Relaxed structures from a DFT study of Ta at the (21-31) twin boundary in hcp Ru

They can include metastable forms and reference structures, such as a clean host or a free molecule. Learned potentials proposed many of the starting structures, and made any amorphous part.

A slab (Ru167Ta, net moment 1.5 μB), relaxed in r2SCAN with the first 24 atoms held:
168
Lattice="8.6692 6.1701 0 -6.474 6.1701 0 0 0 36.56" pbc="T T F"
Ru -3.426 5.297 16.71
Ru 1.621 5.297 16.71
Ru 6.669 5.297 16.71
Ru -2.357 2.965 16.772
Ru 2.691 2.965 16.772
Ru 1.265 9.135 16.772
Ru 0.242 3.263 17.549
Ru -1.184 9.433 17.549
Ru 3.864 9.433 17.549
Ru -5.107 6.9 17.895
Ru -0.059 6.9 17.895
Ru 4.989 6.9 17.895
Ru -2.416 6.271 18.692
Ru 2.632 6.271 18.692
Ru 7.679 6.271 18.692
Ru -1.924 2.556 19.03
Ru 3.123 2.556 19.03
Ru 1.697 8.726 19.03
Ru -0.541 4.71 19.712
Ru 4.506 4.71 19.712
Ru 3.08 10.88 19.712
Ru 0.541 2.297 19.809
Ru -0.885 8.467 19.809
Ru 4.162 8.467 19.809
Ru -5.606 5.984 6.489
Ta -0.661 5.955 6.48
Ru 4.501 6.002 6.49
Ru 0.591 3.577 6.626
Ru 4.195 9.73 6.611
Ru -0.891 9.757 6.611
Ru -1.954 3.894 7.239
Ru 3.095 3.978 7.237
Ru 1.697 10.117 7.255
Ru -0.886 1.511 7.418
Ru -2.322 7.719 7.407
Ru 2.727 7.701 7.42
Ru 1.644 1.747 8.117
Ru 5.263 7.905 8.123
Ru 0.236 7.959 8.08
Ru -3.778 5.568 8.181
Ru 1.251 5.575 8.198
Ru 6.311 5.559 8.204
Ru 3.799 5.828 8.941
Ru 2.364 11.984 8.941
Ru -1.268 5.806 8.964
Ru -0.172 3.416 9.073
Ru -1.599 9.595 9.077
Ru 3.456 9.582 9.08
Ru -2.705 3.727 9.813
Ru 2.352 3.711 9.817
Ru 0.923 9.899 9.822
Ru -3.048 7.489 9.981
Ru 2.008 7.489 9.973
Ru 7.054 7.488 9.978
Ru 0.905 1.622 10.699
Ru -0.518 7.783 10.687
Ru 4.527 7.784 10.706
Ru -4.493 5.387 10.825
Ru 0.556 5.383 10.828
Ru 5.605 5.384 10.83
Ru -1.97 5.672 11.57
Ru 3.083 5.669 11.557
Ru 1.653 11.837 11.554
Ru -0.892 3.262 11.706
Ru 4.161 3.258 11.705
Ru 2.735 9.43 11.708
Ru -3.422 3.567 12.402
Ru 1.628 3.57 12.401
Ru 0.203 9.74 12.404
Ru -3.766 7.32 12.571
Ru 1.282 7.316 12.566
Ru 6.331 7.315 12.572
Ru 0.184 1.431 13.315
Ru -1.24 7.6 13.315
Ru 3.804 7.598 13.316
Ru -5.233 5.207 13.441
Ru -0.183 5.207 13.448
Ru 4.863 5.205 13.446
Ru -2.699 5.506 14.162
Ru 2.347 5.505 14.167
Ru 7.395 5.504 14.167
Ru -1.616 3.085 14.281
Ru 3.431 3.085 14.281
Ru 2.005 9.255 14.282
Ru 0.881 3.382 14.971
Ru -0.545 9.553 14.972
Ru 4.505 9.553 14.97
Ru -4.456 7.173 15.221
Ru 0.592 7.174 15.223
Ru 5.64 7.173 15.223
Ru -0.497 1.285 15.955
Ru -0.885 5.068 16.046
Ru 4.163 5.07 16.05
Ru -1.922 7.455 15.953
Ru 3.126 7.456 15.956
Ru 2.738 11.239 16.048
Ru -3.024 4.407 20.519
Ru 2.023 4.407 20.519
Ru 0.597 10.577 20.518
Ru -4.125 6.786 20.627
Ru 0.923 6.786 20.627
Ru 5.971 6.786 20.627
Ru -0.169 0.356 21.378
Ru -1.595 6.526 21.378
Ru 3.452 6.526 21.378
Ru -1.253 2.749 21.593
Ru 3.794 2.749 21.593
Ru 2.368 8.92 21.593
Ru 1.266 2.454 22.278
Ru -0.16 8.624 22.278
Ru 4.888 8.624 22.278
Ru -4.869 4.863 22.37
Ru 0.179 4.863 22.371
Ru 5.226 4.863 22.371
Ru -2.346 4.566 23.111
Ru 2.702 4.566 23.111
Ru 1.276 10.736 23.112
Ru -3.412 6.968 23.261
Ru 1.636 6.968 23.261
Ru 6.684 6.968 23.261
Ru 0.538 0.504 23.981
Ru -0.888 6.674 23.981
Ru 4.16 6.674 23.982
Ru -0.538 2.925 24.153
Ru -1.965 9.096 24.152
Ru 3.083 9.095 24.153
Ru 1.99 2.623 24.861
Ru 0.563 8.793 24.861
Ru 5.611 8.793 24.86
Ru -4.138 5.031 24.991
Ru 0.91 5.031 24.991
Ru 5.958 5.031 24.991
Ru -1.613 4.742 25.731
Ru 3.435 4.742 25.731
Ru 2.008 10.912 25.73
Ru -2.683 7.146 25.862
Ru 2.366 7.147 25.863
Ru 7.413 7.145 25.861
Ru -5.206 6.845 26.583
Ru -0.158 6.845 26.582
Ru 4.89 6.846 26.582
Ru 0.178 3.086 26.747
Ru -1.249 9.256 26.748
Ru 3.8 9.256 26.748
Ru -2.333 2.771 27.479
Ru 2.714 2.773 27.479
Ru 1.287 8.943 27.479
Ru -3.43 5.179 27.616
Ru 1.618 5.179 27.616
Ru 6.666 5.18 27.615
Ru -0.522 1.111 28.449
Ru -0.902 4.924 28.359
Ru 4.144 4.926 28.36
Ru -1.949 7.282 28.445
Ru 3.101 7.285 28.448
Ru 2.72 11.092 28.361
Ru -4.491 7.056 29.139
Ru 0.555 7.056 29.137
Ru 5.611 7.058 29.143
Ru 0.953 3.303 29.304
Ru -0.475 9.473 29.302
Ru 4.574 9.469 29.301
Ru -1.59 2.938 29.938
Ru 3.455 2.931 29.943
Ru 2.02 9.098 29.944
Ru -2.724 5.345 30.065
Ru 2.32 5.348 30.066
Ru 7.369 5.344 30.064
